Relaxed surfaces of CaSrPLi3N4 (P21)

Miller indices refer to the conventional cell with roughly a = 6.0 Å, b = 6.9 Å, c = 5.7 Å, beta = 90.5°. A slab's termination, or an adsorbate's site, needn't be the most stable one. Unless it was free, the lattice is the bulk crystal's, which may come from another functional.

A (100) slab (4 Ca, 12 Li, 16 N, 4 P and 4 Sr atoms), relaxed in r2SCAN with the first 14 atoms held:
40
Lattice="5.6952 0 0 0 7.0038 0 0 0 27.9755" pbc="T T F"
P 1.654 1.846 12.099
N 3.319 1.867 12.179
Li 3.057 6.818 12.604
N 1.031 3.231 12.81
N 1.09 0.456 12.867
Li 2.937 3.595 13.304
Sr 5.551 5.257 13.792
Sr 4.981 1.755 14.183
Li 1.901 0.093 14.672
N 3.748 3.957 15.109
N 3.806 6.733 15.165
Li 1.78 3.317 15.371
N 1.518 5.369 15.797
P 3.183 5.348 15.876
Sr 5.249 5.275 7.993
Li 1.843 0.222 9.223
N 3.701 3.982 9.157
N 3.742 6.739 9.214
Li 1.858 3.379 9.43
N 1.425 5.353 9.835
P 3.143 5.358 9.928
Li 3.18 1.537 10.181
N 1.19 1.791 10.466
Ca 5.474 6.936 10.932
Ca 4.984 3.323 11.021
N 3.688 5.292 11.535
Li 1.811 4.723 11.693
Li 3.027 1.221 16.282
N 1.15 1.79 16.441
Ca 5.058 3.434 17.043
Ca 5.548 6.825 16.955
N 3.648 5.293 17.509
Li 1.657 5.039 17.794
P 1.694 1.856 18.048
N 3.412 1.851 18.14
Li 2.979 6.881 18.545
N 1.137 0.48 18.819
N 1.096 3.237 18.761
Li 2.994 3.724 18.753
Sr 5.284 1.773 19.982
